Relaxed structures: SrLaCoH6

One point defect at a time was put into SrLaCoH6: Co vacancy; La vacancy; La interstitial. The perfect cell has 36 atoms. Its lattice was held, and the atoms relaxed.

SrLaCoH6 (F-43m), spin-polarized, relaxed in r2SCAN (doubtful):
{"group": "F-43m", "cell": {"a": 7.362}, "sites": [["Co", "4d", 0.25, 0.25, 0.75], ["H", "24g", 0.0184, 0.25, 0.75], ["La", "4b", 0, 0, 0.5], ["Sr", "4a", 0, 0, 0]]}

A neutral Co vacancy in SrLaCoH6 (F-43m), 36-atom cell, spin-polarized, relaxed in PBEsol:
{"group": "P-43m", "cell": {"a": 7.27}, "sites": [["Co", "3c", 0, 0.5, 0.5], ["H", "6f", 0, 0, 0.257], ["H", "6g", 0.2197, 0.5, 0.5], ["H", "12h", 0, 0.2792, 0.5], ["La", "4e", 0.2381, 0.2381, 0.7619], ["Sr", "4e", 0.2466, 0.2466, 0.2466]]}

A neutral Co vacancy in SrLaCoH6 (F-43m), 36-atom cell, spin-polarized, relaxed in r2SCAN (doubtful):
{"group": "P-43m", "cell": {"a": 7.362}, "sites": [["Co", "3c", 0, 0.5, 0.5], ["H", "6f", 0, 0, 0.2596], ["H", "6g", 0.2251, 0.5, 0.5], ["H", "12h", 0, 0.2739, 0.5], ["La", "4e", 0.2393, 0.2393, 0.7607], ["Sr", "4e", 0.2477, 0.2477, 0.2477]]}

A neutral La vacancy in SrLaCoH6 (F-43m), 36-atom cell, spin-polarized, relaxed in PBEsol:
{"group": "P-43m", "cell": {"a": 7.27}, "sites": [["Co", "4e", 0.2394, 0.2394, 0.7606], ["H", "12i", 0.0194, 0.2452, 0.7548], ["H", "12i", 0.24, 0.24, 0.5419], ["La", "3d", 0, 0, 0.5], ["Sr", "1a", 0, 0, 0], ["Sr", "3c", 0, 0.5, 0.5]]}

A neutral La vacancy in SrLaCoH6 (F-43m), 36-atom cell, spin-polarized, relaxed in r2SCAN (doubtful):
{"group": "P-43m", "cell": {"a": 7.362}, "sites": [["Co", "4e", 0.2396, 0.2396, 0.7604], ["H", "12i", 0.0185, 0.2434, 0.7566], ["H", "12i", 0.2348, 0.2348, 0.5403], ["La", "3d", 0, 0, 0.5], ["Sr", "1a", 0, 0, 0], ["Sr", "3c", 0, 0.5, 0.5]]}

A neutral La interstitial in SrLaCoH6 (F-43m), 36-atom cell, spin-polarized, relaxed in PBEsol:
{"group": "P-43m", "cell": {"a": 7.27}, "sites": [["Co", "1a", 0, 0, 0], ["Co", "3c", 0, 0.5, 0.5], ["H", "6f", 0, 0, 0.2251], ["H", "6g", 0.2071, 0.5, 0.5], ["H", "12h", 0, 0.2772, 0.5], ["La", "1b", 0.5, 0.5, 0.5], ["La", "4e", 0.2428, 0.2428, 0.7572], ["Sr", "4e", 0.2418, 0.2418, 0.2418]]}

A neutral La interstitial in SrLaCoH6 (F-43m), 36-atom cell, spin-polarized, relaxed in r2SCAN (doubtful):
{"group": "P-43m", "cell": {"a": 7.362}, "sites": [["Co", "1a", 0, 0, 0], ["Co", "3c", 0, 0.5, 0.5], ["H", "6f", 0, 0, 0.2311], ["H", "6g", 0.2101, 0.5, 0.5], ["H", "12h", 0, 0.2682, 0.5], ["La", "1b", 0.5, 0.5, 0.5], ["La", "4e", 0.2422, 0.2422, 0.7578], ["Sr", "4e", 0.2431, 0.2431, 0.2431]]}
